Relaxed structures from a DFT study of an adlayer of atomic F on Mo/Si-terminated tetragonal MoSi2(110)

They can include metastable forms and reference structures, such as a clean host or a free molecule. Learned potentials proposed many of the starting structures, and made any amorphous part.

A slab (F10Mo28Si56), relaxed in rev-vdW-DF2 with the first 42 atoms held:
94
Lattice="12.0174 0 0 -6.0044 10.4182 0 0 0 22.5" pbc="T T F"
Si 10.746 0.245 6
Mo 8.155 0.744 6
Si 5.564 1.243 6
Si 3.021 1.733 6
Mo 0.43 2.232 6
Si 9.857 2.732 6
Si 7.314 3.222 6
Mo 4.723 3.721 6
Si 2.132 4.22 6
Si -0.411 4.71 6
Mo -3.002 5.209 6
Si 6.424 5.708 6
Si 3.881 6.198 6
Mo 1.29 6.697 6
Si -1.301 7.197 6
Si -3.844 7.686 6
Mo 5.583 8.186 6
Si 2.992 8.685 6
Si 0.449 9.175 6
Mo -2.142 9.674 6
Si -4.733 10.173 6
Mo 0 0 8.274
Si 9.426 0.499 8.274
Si 6.884 0.989 8.274
Mo 4.293 1.488 8.274
Si 1.702 1.988 8.274
Si -0.841 2.477 8.274
Mo 8.585 2.977 8.274
Si 5.994 3.476 8.274
Si 3.451 3.966 8.274
Mo 0.86 4.465 8.274
Si -1.731 4.964 8.274
Si 7.744 5.454 8.274
Mo 5.153 5.953 8.274
Si 2.562 6.452 8.274
Si 0.019 6.942 8.274
Mo -2.572 7.441 8.274
Si 6.854 7.941 8.274
Si 4.312 8.431 8.274
Mo 1.721 8.93 8.274
Si -0.871 9.429 8.274
Si -3.413 9.919 8.274
Mo 8.166 0.719 10.533
Si 5.561 1.258 10.527
Mo 0.429 2.214 10.466
Mo 4.717 3.724 10.526
Si 2.144 4.217 10.532
Si -0.395 4.703 10.526
Mo 1.292 6.711 10.468
Si -3.83 7.691 10.526
Mo 5.562 8.21 10.516
Mo -2.14 9.683 10.505
Si 10.753 0.247 10.566
Si 3.006 1.745 10.592
Si 9.863 2.729 10.568
Si 7.311 3.218 10.621
Mo 9.002 5.213 10.614
Si 6.391 5.704 10.578
Si 3.872 6.192 10.575
Si -1.28 7.202 10.613
Si 2.98 8.682 10.569
Si 0.44 9.16 10.567
Si -4.72 10.191 10.573
Si 6.87 7.92 12.632
Si 6.847 1.026 12.681
Mo 4.34 1.459 12.69
Si -0.677 2.438 12.717
Mo 8.673 2.937 12.742
Mo 0.896 4.447 12.661
Si 2.411 6.475 12.719
Mo -2.632 7.476 12.718
Si 3.395 3.821 12.832
Si -1.528 5.088 12.778
Mo 5.088 6.005 12.753
Mo 1.688 8.957 12.836
Si -0.936 9.336 12.781
Si -3.358 9.966 12.783
Mo 6.031 10.378 12.836
Si 9.48 0.46 12.9
Si 7.532 5.352 12.861
Si 4.239 8.451 12.908
Si 1.734 1.981 13.257
Si 6.155 3.339 13.27
Si 0.013 6.922 13.367
F -2.207 4.287 14.176
F 4.006 4.662 14.248
F 8.238 6.079 14.271
F 9.12 1.247 14.384
F 4.609 7.677 14.397
F 1.709 9.082 14.77
F 6.013 10.241 14.762
F 1.969 2.009 14.884
F 6.145 3.309 14.908
F -0.146 6.84 14.99

A slab (F10Mo28Si56), relaxed in rev-vdW-DF2 with the first 42 atoms held:
94
Lattice="12.0174 0 0 -6.0044 10.4182 0 0 0 22.5" pbc="T T F"
Si 10.746 0.245 6
Mo 8.155 0.744 6
Si 5.564 1.243 6
Si 3.021 1.733 6
Mo 0.43 2.232 6
Si 9.857 2.732 6
Si 7.314 3.222 6
Mo 4.723 3.721 6
Si 2.132 4.22 6
Si -0.411 4.71 6
Mo -3.002 5.209 6
Si 6.424 5.708 6
Si 3.881 6.198 6
Mo 1.29 6.697 6
Si -1.301 7.197 6
Si -3.844 7.686 6
Mo 5.583 8.186 6
Si 2.992 8.685 6
Si 0.449 9.175 6
Mo -2.142 9.674 6
Si -4.733 10.173 6
Mo 0 0 8.274
Si 9.426 0.499 8.274
Si 6.884 0.989 8.274
Mo 4.293 1.488 8.274
Si 1.702 1.988 8.274
Si -0.841 2.477 8.274
Mo 8.585 2.977 8.274
Si 5.994 3.476 8.274
Si 3.451 3.966 8.274
Mo 0.86 4.465 8.274
Si -1.731 4.964 8.274
Si 7.744 5.454 8.274
Mo 5.153 5.953 8.274
Si 2.562 6.452 8.274
Si 0.019 6.942 8.274
Mo -2.572 7.441 8.274
Si 6.854 7.941 8.274
Si 4.312 8.431 8.274
Mo 1.721 8.93 8.274
Si -0.871 9.429 8.274
Si -3.413 9.919 8.274
Si 10.763 0.25 10.542
Si 5.558 1.242 10.537
Mo 0.436 2.227 10.466
Mo 4.714 3.718 10.473
Si 2.15 4.217 10.543
Si -0.386 4.712 10.541
Si 6.401 5.709 10.543
Si 3.869 6.201 10.537
Mo 1.301 6.699 10.464
Mo 5.586 8.2 10.47
Si 0.458 9.156 10.548
Mo -2.158 9.674 10.509
Mo 8.161 0.741 10.6
Si 3.005 1.744 10.582
Si 9.862 2.74 10.587
Si 7.295 3.225 10.645
Mo -3.001 5.21 10.602
Si -1.284 7.201 10.634
Si -3.847 7.683 10.573
Si 3.006 8.664 10.607
Si -4.727 10.173 10.558
Mo 4.32 1.46 12.685
Si -0.663 2.487 12.701
Si 3.504 3.901 12.743
Mo 0.918 4.484 12.693
Mo 5.096 5.954 12.692
Si 2.498 6.541 12.73
Si 6.713 7.938 12.7
Mo 1.683 8.912 12.727
Si -0.882 9.317 12.666
Mo 0.031 0.008 12.806
Si 9.545 0.319 12.794
Si 6.807 1.219 12.818
Mo 8.665 2.979 12.774
Si -1.515 5.168 12.777
Si 7.54 5.281 12.798
Mo -2.663 7.473 12.766
Si -3.431 10.071 12.86
Si 1.774 2.074 13.227
Si 4.289 8.372 13.233
Si 5.911 3.499 13.379
Si 0.052 6.985 13.393
F 7.091 0.214 14.211
F 9.237 1.291 14.211
F -2.176 4.343 14.175
F 8.215 6.098 14.194
F -3.114 9.151 14.311
F 0.051 0.006 14.743
F 2.01 2.092 14.855
F 4.061 8.332 14.86
F 6.007 3.458 15.017
F -0.124 6.952 15.024

A slab (F14Mo28Si56), relaxed in rev-vdW-DF2 with the first 42 atoms held:
98
Lattice="12.0174 0 0 -6.0044 10.4182 0 0 0 22.5" pbc="T T F"
Si 10.746 0.245 6
Mo 8.155 0.744 6
Si 5.564 1.243 6
Si 3.021 1.733 6
Mo 0.43 2.232 6
Si 9.857 2.732 6
Si 7.314 3.222 6
Mo 4.723 3.721 6
Si 2.132 4.22 6
Si -0.411 4.71 6
Mo -3.002 5.209 6
Si 6.424 5.708 6
Si 3.881 6.198 6
Mo 1.29 6.697 6
Si -1.301 7.197 6
Si -3.844 7.686 6
Mo 5.583 8.186 6
Si 2.992 8.685 6
Si 0.449 9.175 6
Mo -2.142 9.674 6
Si -4.733 10.173 6
Mo 0 0 8.274
Si 9.426 0.499 8.274
Si 6.884 0.989 8.274
Mo 4.293 1.488 8.274
Si 1.702 1.988 8.274
Si -0.841 2.477 8.274
Mo 8.585 2.977 8.274
Si 5.994 3.476 8.274
Si 3.451 3.966 8.274
Mo 0.86 4.465 8.274
Si -1.731 4.964 8.274
Si 7.744 5.454 8.274
Mo 5.153 5.953 8.274
Si 2.562 6.452 8.274
Si 0.019 6.942 8.274
Mo -2.572 7.441 8.274
Si 6.854 7.941 8.274
Si 4.312 8.431 8.274
Mo 1.721 8.93 8.274
Si -0.871 9.429 8.274
Si -3.413 9.919 8.274
Mo 0.425 2.221 10.447
Mo 4.724 3.74 10.449
Mo 8.17 0.732 10.51
Si 5.539 1.261 10.524
Si 9.848 2.724 10.54
Si -0.384 4.712 10.549
Si 6.41 5.706 10.542
Mo 5.584 8.187 10.456
Si 0.451 9.175 10.546
Si -4.745 10.197 10.546
Si 10.747 0.24 10.573
Si 2.995 1.768 10.608
Si 7.29 3.206 10.62
Si 2.131 4.207 10.581
Mo 9.016 5.199 10.589
Si 3.873 6.201 10.562
Mo 1.296 6.713 10.557
Si -1.302 7.195 10.613
Si -3.856 7.671 10.564
Si 3.022 8.688 10.61
Mo -2.152 9.662 10.58
Si 6.838 1.112 12.642
Si -0.724 2.5 12.597
Mo 4.298 1.501 12.706
Mo 8.671 2.921 12.739
Si 3.572 3.832 12.702
Mo 0.909 4.467 12.733
Mo -2.675 7.418 12.739
Si 6.648 7.976 12.688
Mo -0.006 0.044 12.849
Si -1.574 4.991 12.798
Si 7.546 5.207 12.753
Mo 5.13 5.931 12.81
Si 2.642 6.628 12.795
Mo 1.672 8.997 12.781
Si -0.817 9.325 12.818
Si -3.526 9.971 12.752
Si 9.445 0.343 12.86
Si -0.151 6.935 13.178
Si 4.335 8.422 13.449
Si 6.003 3.375 13.481
Si 2.005 1.654 13.939
F 8.184 6.053 14.138
F -2.252 4.277 14.236
F 2.061 5.845 14.219
F -3.213 9.015 14.206
F 9.135 1.291 14.277
F -1.121 10.193 14.262
F 1.279 3.123 14.461
F 5.076 5.849 14.742
F 1.569 8.991 14.712
F 11.866 0.142 14.789
F -0.228 6.889 14.808
F 4.208 8.432 15.047
F 6.215 3.333 15.085
F 2.32 1.129 15.421

A slab (F14Mo28Si56), relaxed in rev-vdW-DF2 with the first 42 atoms held:
98
Lattice="12.0174 0 0 -6.0044 10.4182 0 0 0 22.5" pbc="T T F"
Si 10.746 0.245 6
Mo 8.155 0.744 6
Si 5.564 1.243 6
Si 3.021 1.733 6
Mo 0.43 2.232 6
Si 9.857 2.732 6
Si 7.314 3.222 6
Mo 4.723 3.721 6
Si 2.132 4.22 6
Si -0.411 4.71 6
Mo -3.002 5.209 6
Si 6.424 5.708 6
Si 3.881 6.198 6
Mo 1.29 6.697 6
Si -1.301 7.197 6
Si -3.844 7.686 6
Mo 5.583 8.186 6
Si 2.992 8.685 6
Si 0.449 9.175 6
Mo -2.142 9.674 6
Si -4.733 10.173 6
Mo 0 0 8.274
Si 9.426 0.499 8.274
Si 6.884 0.989 8.274
Mo 4.293 1.488 8.274
Si 1.702 1.988 8.274
Si -0.841 2.477 8.274
Mo 8.585 2.977 8.274
Si 5.994 3.476 8.274
Si 3.451 3.966 8.274
Mo 0.86 4.465 8.274
Si -1.731 4.964 8.274
Si 7.744 5.454 8.274
Mo 5.153 5.953 8.274
Si 2.562 6.452 8.274
Si 0.019 6.942 8.274
Mo -2.572 7.441 8.274
Si 6.854 7.941 8.274
Si 4.312 8.431 8.274
Mo 1.721 8.93 8.274
Si -0.871 9.429 8.274
Si -3.413 9.919 8.274
Mo 0.427 2.221 10.442
Mo 8.169 0.735 10.493
Si 5.543 1.264 10.532
Si 9.861 2.727 10.542
Mo 4.723 3.732 10.472
Mo 1.285 6.698 10.51
Mo 5.574 8.202 10.486
Si 0.436 9.173 10.518
Si 10.747 0.248 10.566
Si 2.997 1.775 10.617
Si 7.296 3.199 10.618
Si 2.141 4.209 10.582
Si -0.379 4.709 10.551
Mo -2.993 5.192 10.586
Si 6.397 5.716 10.557
Si 3.878 6.189 10.559
Si -1.299 7.194 10.606
Si -3.856 7.663 10.56
Si 3.004 8.678 10.57
Mo -2.158 9.668 10.574
Si -4.74 10.198 10.569
Si 6.862 1.021 12.639
Si -0.676 2.485 12.616
Mo 4.313 1.51 12.707
Mo 8.7 2.904 12.744
Mo 0.929 4.474 12.729
Si 7.531 5.143 12.719
Mo 5.13 5.968 12.736
Si 2.596 6.635 12.736
Mo -2.668 7.414 12.72
Mo 1.659 8.984 12.654
Mo -0.019 0.041 12.841
Si 9.411 0.369 12.825
Si 3.54 3.826 12.819
Si -1.536 5.042 12.8
Si 6.712 7.988 12.767
Si -0.819 9.353 12.827
Si -3.511 9.965 12.791
Si -0.131 7.007 13.189
Si 4.164 8.469 13.222
Si 6.142 3.242 13.46
Si 1.971 1.681 13.941
F 8.23 6.004 14.07
F -2.214 4.267 14.216
F 2.006 5.884 14.187
F -3.183 9.022 14.245
F 9.134 1.269 14.289
F 4.113 4.67 14.285
F 6.204 7.332 14.316
F -1.07 10.177 14.308
F 1.275 3.171 14.497
F -0.115 7.074 14.83
F 3.82 8.443 14.827
F 5.832 10.368 14.781
F 6.339 3.343 15.071
F 2.262 1.141 15.429

A slab (F14Mo28Si56), relaxed in rev-vdW-DF2 with the first 42 atoms held:
98
Lattice="12.0174 0 0 -6.0044 10.4182 0 0 0 22.5" pbc="T T F"
Si 10.746 0.245 6
Mo 8.155 0.744 6
Si 5.564 1.243 6
Si 3.021 1.733 6
Mo 0.43 2.232 6
Si 9.857 2.732 6
Si 7.314 3.222 6
Mo 4.723 3.721 6
Si 2.132 4.22 6
Si -0.411 4.71 6
Mo -3.002 5.209 6
Si 6.424 5.708 6
Si 3.881 6.198 6
Mo 1.29 6.697 6
Si -1.301 7.197 6
Si -3.844 7.686 6
Mo 5.583 8.186 6
Si 2.992 8.685 6
Si 0.449 9.175 6
Mo -2.142 9.674 6
Si -4.733 10.173 6
Mo 0 0 8.274
Si 9.426 0.499 8.274
Si 6.884 0.989 8.274
Mo 4.293 1.488 8.274
Si 1.702 1.988 8.274
Si -0.841 2.477 8.274
Mo 8.585 2.977 8.274
Si 5.994 3.476 8.274
Si 3.451 3.966 8.274
Mo 0.86 4.465 8.274
Si -1.731 4.964 8.274
Si 7.744 5.454 8.274
Mo 5.153 5.953 8.274
Si 2.562 6.452 8.274
Si 0.019 6.942 8.274
Mo -2.572 7.441 8.274
Si 6.854 7.941 8.274
Si 4.312 8.431 8.274
Mo 1.721 8.93 8.274
Si -0.871 9.429 8.274
Si -3.413 9.919 8.274
Mo 0.425 2.214 10.445
Mo 5.59 8.202 10.447
Mo 8.178 0.729 10.506
Si 5.544 1.264 10.526
Si 9.852 2.72 10.54
Mo 4.715 3.731 10.469
Si -0.386 4.704 10.541
Si 6.405 5.71 10.541
Si 3.874 6.194 10.543
Mo 1.282 6.716 10.546
Si 0.446 9.175 10.535
Si -4.741 10.192 10.547
Si 10.752 0.238 10.576
Si 2.998 1.777 10.611
Si 7.291 3.204 10.618
Si 2.135 4.21 10.592
Mo 9.012 5.201 10.593
Si -1.31 7.198 10.609
Si -3.857 7.676 10.583
Si 3.027 8.685 10.6
Mo -2.152 9.66 10.572
Si 6.857 1.04 12.635
Si -0.702 2.482 12.602
Mo 4.315 1.5 12.7
Mo 8.678 2.908 12.737
Mo 0.902 4.471 12.724
Mo 5.115 5.963 12.692
Si 6.606 7.931 12.701
Si -3.504 10.019 12.743
Si 3.519 3.808 12.83
Si -1.594 4.979 12.785
Si 7.515 5.202 12.766
Si 2.636 6.643 12.762
Mo -2.65 7.415 12.773
Mo 1.672 8.987 12.762
Si -0.819 9.354 12.831
Mo 0.005 0.027 12.857
Si 9.451 0.321 12.859
Si -0.127 6.93 13.066
Si 6.131 3.272 13.432
Si 4.312 8.381 13.447
Si 2.01 1.689 13.946
F 8.188 6.063 14.141
F -2.264 4.261 14.232
F 1.962 5.899 14.182
F -3.241 9.005 14.179
F 9.153 1.278 14.274
F 4.08 4.65 14.292
F -1.109 10.16 14.306
F 1.253 3.139 14.492
F -0.357 6.922 14.697
F 1.568 8.926 14.7
F 11.885 0.055 14.798
F 6.301 3.389 15.045
F 4.207 8.313 15.054
F 2.326 1.147 15.424

A slab (F14Mo28Si56), relaxed in rev-vdW-DF2 with the first 42 atoms held:
98
Lattice="12.0174 0 0 -6.0044 10.4182 0 0 0 22.5" pbc="T T F"
Si 10.746 0.245 6
Mo 8.155 0.744 6
Si 5.564 1.243 6
Si 3.021 1.733 6
Mo 0.43 2.232 6
Si 9.857 2.732 6
Si 7.314 3.222 6
Mo 4.723 3.721 6
Si 2.132 4.22 6
Si -0.411 4.71 6
Mo -3.002 5.209 6
Si 6.424 5.708 6
Si 3.881 6.198 6
Mo 1.29 6.697 6
Si -1.301 7.197 6
Si -3.844 7.686 6
Mo 5.583 8.186 6
Si 2.992 8.685 6
Si 0.449 9.175 6
Mo -2.142 9.674 6
Si -4.733 10.173 6
Mo 0 0 8.274
Si 9.426 0.499 8.274
Si 6.884 0.989 8.274
Mo 4.293 1.488 8.274
Si 1.702 1.988 8.274
Si -0.841 2.477 8.274
Mo 8.585 2.977 8.274
Si 5.994 3.476 8.274
Si 3.451 3.966 8.274
Mo 0.86 4.465 8.274
Si -1.731 4.964 8.274
Si 7.744 5.454 8.274
Mo 5.153 5.953 8.274
Si 2.562 6.452 8.274
Si 0.019 6.942 8.274
Mo -2.572 7.441 8.274
Si 6.854 7.941 8.274
Si 4.312 8.431 8.274
Mo 1.721 8.93 8.274
Si -0.871 9.429 8.274
Si -3.413 9.919 8.274
Mo 0.42 2.222 10.441
Mo 5.586 8.198 10.448
Mo 8.17 0.735 10.517
Si 5.541 1.272 10.53
Si 9.841 2.726 10.528
Mo 4.719 3.733 10.473
Si -0.383 4.7 10.539
Si 6.409 5.716 10.543
Mo 1.295 6.709 10.531
Si 0.452 9.181 10.524
Si -4.736 10.187 10.53
Si 10.748 0.241 10.556
Si 2.981 1.773 10.65
Si 7.287 3.219 10.611
Si 2.132 4.211 10.594
Mo -2.998 5.22 10.595
Si 3.879 6.205 10.553
Si -1.299 7.196 10.609
Si -3.849 7.678 10.598
Si 3.024 8.684 10.59
Mo -2.134 9.656 10.563
Si 6.821 1.068 12.634
Si -0.78 2.472 12.575
Mo 0.041 0.001 12.706
Mo 8.646 2.926 12.723
Mo 0.914 4.46 12.744
Mo 5.136 6.004 12.698
Si 6.677 7.952 12.682
Mo 1.679 8.99 12.738
Si -3.484 10.018 12.731
Mo 4.232 1.525 12.781
Si 3.549 3.898 12.802
Si -1.585 4.92 12.798
Si 7.503 5.201 12.786
Si 2.647 6.659 12.815
Mo -2.564 7.401 12.846
Si -0.8 9.355 12.812
Si 9.52 0.347 12.88
Si -0.042 6.919 12.936
Si 4.348 8.462 13.346
Si 6.12 3.256 13.503
F 8.203 6.094 14.143
F 1.937 5.96 14.248
F -3.25 8.98 14.19
F 9.115 1.304 14.271
F -2.282 4.259 14.257
F 4.109 4.716 14.309
F -1.094 10.147 14.295
F -0.747 7.022 14.501
F 1.031 0.857 14.65
Si 2.427 1.853 14.58
F 1.442 3.24 14.61
F 1.596 8.963 14.698
F 4.335 8.492 14.975
F 6.274 3.394 15.113
F 2.879 1.759 16.103

A slab (F17Mo28Si56), relaxed in rev-vdW-DF2 with the first 42 atoms held:
101
Lattice="12.0174 0 0 -6.0044 10.4182 0 0 0 22.5" pbc="T T F"
Si 10.746 0.245 6
Mo 8.155 0.744 6
Si 5.564 1.243 6
Si 3.021 1.733 6
Mo 0.43 2.232 6
Si 9.857 2.732 6
Si 7.314 3.222 6
Mo 4.723 3.721 6
Si 2.132 4.22 6
Si -0.411 4.71 6
Mo -3.002 5.209 6
Si 6.424 5.708 6
Si 3.881 6.198 6
Mo 1.29 6.697 6
Si -1.301 7.197 6
Si -3.844 7.686 6
Mo 5.583 8.186 6
Si 2.992 8.685 6
Si 0.449 9.175 6
Mo -2.142 9.674 6
Si -4.733 10.173 6
Mo 0 0 8.274
Si 9.426 0.499 8.274
Si 6.884 0.989 8.274
Mo 4.293 1.488 8.274
Si 1.702 1.988 8.274
Si -0.841 2.477 8.274
Mo 8.585 2.977 8.274
Si 5.994 3.476 8.274
Si 3.451 3.966 8.274
Mo 0.86 4.465 8.274
Si -1.731 4.964 8.274
Si 7.744 5.454 8.274
Mo 5.153 5.953 8.274
Si 2.562 6.452 8.274
Si 0.019 6.942 8.274
Mo -2.572 7.441 8.274
Si 6.854 7.941 8.274
Si 4.312 8.431 8.274
Mo 1.721 8.93 8.274
Si -0.871 9.429 8.274
Si -3.413 9.919 8.274
Si 10.735 0.241 10.536
Mo 8.17 0.728 10.484
Si 5.542 1.29 10.529
Mo 0.416 2.217 10.45
Si 9.836 2.714 10.518
Mo 4.715 3.737 10.472
Si -0.397 4.706 10.524
Mo 1.306 6.698 10.537
Mo 5.576 8.19 10.495
Si 0.438 9.172 10.51
Si 7.283 3.218 10.638
Si 2.107 4.175 10.557
Mo -2.982 5.224 10.568
Si 6.402 5.715 10.555
Si 3.877 6.209 10.57
Si -1.292 7.205 10.612
Si -3.831 7.684 10.569
Si 3.011 8.676 10.578
Mo -2.146 9.664 10.556
Si -4.725 10.191 10.582
Si 2.993 1.757 10.682
Si 6.861 0.98 12.586
Si -0.794 2.445 12.588
Si 3.487 4.059 12.639
Mo 11.968 0.04 12.748
Mo 0.859 4.447 12.705
Si 7.609 5.201 12.708
Mo 5.183 5.969 12.732
Si 6.847 8.098 12.675
Mo 1.654 8.94 12.727
Mo 4.422 1.506 12.752
Mo 8.649 2.929 12.762
Si -1.581 4.95 12.792
Mo -2.558 7.425 12.842
Si -0.837 9.431 12.805
Si 9.434 0.359 12.859
Si 2.652 6.495 12.907
Si -0.033 6.934 12.903
Si -3.563 10.385 12.926
Si 4.197 8.439 13.133
Si 6.335 3.021 13.927
F 3.513 3.108 14.077
F 8.285 6.059 14.104
F -2.244 4.236 14.244
F 6.34 7.395 14.166
F -3.25 9.052 14.154
F 9.095 1.285 14.283
F 1.87 5.864 14.328
F -1.096 10.185 14.327
F 1.085 3.157 14.433
F 5.591 4.526 14.421
F -0.834 7.078 14.439
F 1.519 8.881 14.676
F 4.174 8.406 14.762
Si 0.529 1.538 14.877
F 5.942 10.333 14.959
F 6.487 2.453 15.429
F 1.897 1.214 15.645
F -0.569 2.127 15.873

A slab (F17Mo28Si56), relaxed in rev-vdW-DF2 with the first 42 atoms held:
101
Lattice="12.0174 0 0 -6.0044 10.4182 0 0 0 22.5" pbc="T T F"
Si 10.746 0.245 6
Mo 8.155 0.744 6
Si 5.564 1.243 6
Si 3.021 1.733 6
Mo 0.43 2.232 6
Si 9.857 2.732 6
Si 7.314 3.222 6
Mo 4.723 3.721 6
Si 2.132 4.22 6
Si -0.411 4.71 6
Mo -3.002 5.209 6
Si 6.424 5.708 6
Si 3.881 6.198 6
Mo 1.29 6.697 6
Si -1.301 7.197 6
Si -3.844 7.686 6
Mo 5.583 8.186 6
Si 2.992 8.685 6
Si 0.449 9.175 6
Mo -2.142 9.674 6
Si -4.733 10.173 6
Mo 0 0 8.274
Si 9.426 0.499 8.274
Si 6.884 0.989 8.274
Mo 4.293 1.488 8.274
Si 1.702 1.988 8.274
Si -0.841 2.477 8.274
Mo 8.585 2.977 8.274
Si 5.994 3.476 8.274
Si 3.451 3.966 8.274
Mo 0.86 4.465 8.274
Si -1.731 4.964 8.274
Si 7.744 5.454 8.274
Mo 5.153 5.953 8.274
Si 2.562 6.452 8.274
Si 0.019 6.942 8.274
Mo -2.572 7.441 8.274
Si 6.854 7.941 8.274
Si 4.312 8.431 8.274
Mo 1.721 8.93 8.274
Si -0.871 9.429 8.274
Si -3.413 9.919 8.274
Si 10.74 0.248 10.519
Si 5.534 1.252 10.549
Mo 0.432 2.237 10.47
Si 9.874 2.736 10.529
Mo 4.707 3.712 10.475
Si 2.129 4.205 10.544
Si -0.356 4.711 10.53
Si 6.377 5.703 10.534
Si 3.879 6.204 10.541
Mo 1.307 6.688 10.531
Si -3.869 7.659 10.536
Mo 5.575 8.19 10.458
Si 0.483 9.167 10.546
Mo -2.165 9.641 10.544
Si -4.738 10.175 10.51
Mo 8.162 0.763 10.599
Si 3 1.73 10.59
Mo -2.985 5.215 10.558
Si -1.284 7.206 10.626
Si 3.005 8.671 10.607
Si 7.291 3.239 10.656
Mo 12.008 0.002 12.687
Si 6.811 1.276 12.727
Mo 4.314 1.424 12.712
Si 3.498 3.889 12.662
Si -1.566 5.1 12.665
Si 7.623 5.287 12.66
Mo 5.173 5.952 12.704
Si 6.748 8.042 12.687
Mo 1.669 8.937 12.724
Si -0.88 9.324 12.692
Si 9.541 0.34 12.788
Si -0.725 2.446 12.762
Mo 8.693 3.023 12.821
Mo 0.894 4.473 12.774
Si 2.676 6.453 12.786
Mo -2.64 7.441 12.829
Si -3.53 10.043 12.763
Si 1.784 1.919 13.201
Si 4.167 8.436 13.245
Si -0.07 7.004 13.401
F 7.196 0.211 14.08
F -2.188 4.417 14.145
F 8.244 6.107 14.11
F 9.281 1.31 14.216
F 4.023 3.187 14.185
Si 6.67 3.239 14.236
F 6.233 7.345 14.204
F -3.287 9.07 14.211
F -1.184 10.154 14.205
F -0.221 3.098 14.312
F 2.101 5.678 14.296
F 5.811 4.646 14.563
F -1.295 7.065 14.63
F 0.968 7.799 14.553
F 5.996 10.38 14.665
F 1.962 1.887 14.82
F 3.993 8.381 14.865
F 6.47 2.534 15.654

A slab (F17Mo28Si56), relaxed in rev-vdW-DF2 with the first 42 atoms held:
101
Lattice="12.0174 0 0 -6.0044 10.4182 0 0 0 22.5" pbc="T T F"
Si 10.746 0.245 6
Mo 8.155 0.744 6
Si 5.564 1.243 6
Si 3.021 1.733 6
Mo 0.43 2.232 6
Si 9.857 2.732 6
Si 7.314 3.222 6
Mo 4.723 3.721 6
Si 2.132 4.22 6
Si -0.411 4.71 6
Mo -3.002 5.209 6
Si 6.424 5.708 6
Si 3.881 6.198 6
Mo 1.29 6.697 6
Si -1.301 7.197 6
Si -3.844 7.686 6
Mo 5.583 8.186 6
Si 2.992 8.685 6
Si 0.449 9.175 6
Mo -2.142 9.674 6
Si -4.733 10.173 6
Mo 0 0 8.274
Si 9.426 0.499 8.274
Si 6.884 0.989 8.274
Mo 4.293 1.488 8.274
Si 1.702 1.988 8.274
Si -0.841 2.477 8.274
Mo 8.585 2.977 8.274
Si 5.994 3.476 8.274
Si 3.451 3.966 8.274
Mo 0.86 4.465 8.274
Si -1.731 4.964 8.274
Si 7.744 5.454 8.274
Mo 5.153 5.953 8.274
Si 2.562 6.452 8.274
Si 0.019 6.942 8.274
Mo -2.572 7.441 8.274
Si 6.854 7.941 8.274
Si 4.312 8.431 8.274
Mo 1.721 8.93 8.274
Si -0.871 9.429 8.274
Si -3.413 9.919 8.274
Si 10.754 0.232 10.541
Si 5.54 1.237 10.52
Mo 0.422 2.214 10.462
Si 9.871 2.736 10.517
Mo 4.724 3.723 10.494
Si -0.372 4.732 10.524
Mo -2.998 5.203 10.543
Si 6.39 5.705 10.538
Mo 1.294 6.734 10.5
Si -3.855 7.671 10.527
Mo 5.574 8.185 10.476
Mo 8.159 0.727 10.573
Si 7.309 3.232 10.595
Si 2.133 4.223 10.552
Si 3.877 6.193 10.555
Si -1.304 7.182 10.579
Si 3.006 8.68 10.615
Si 0.464 9.195 10.55
Mo -2.147 9.685 10.57
Si -4.732 10.174 10.562
Si 2.972 1.78 10.68
Si 6.822 1.341 12.65
Si -0.674 2.519 12.665
Mo 8.741 2.967 12.717
Mo 0.918 4.525 12.69
Si -1.598 4.994 12.727
Si 7.585 5.231 12.692
Mo 5.126 5.945 12.735
Si 2.569 6.596 12.738
Mo -2.712 7.39 12.694
Si 6.763 7.934 12.709
Si -0.856 9.059 12.666
Si 9.538 0.389 12.782
Mo 4.296 1.529 12.795
Si 3.44 3.858 12.789
Mo 1.676 8.946 12.824
Si -3.493 10.072 12.838
Mo -5.982 10.382 12.796
Si 4.219 8.475 13.23
Si -0.185 6.841 13.294
Si 6.122 3.457 13.478
F 7.091 0.454 14.047
F -1.075 10.048 14.029
F 0.22 2.854 14.114
F 8.264 5.993 14.106
F 9.261 1.335 14.217
F -2.196 4.276 14.217
F 1.982 5.905 14.23
F -3.194 8.998 14.219
F 4.098 4.72 14.284
F 6.266 7.304 14.265
F 0.3 0.212 14.673
F 1.623 8.537 14.712
F -0.361 6.795 14.907
F 4.201 8.494 14.851
Si 3.338 1.847 15.017
F 6.335 3.529 15.092
F 2.39 2.941 15.671
F 3.68 0.877 16.227
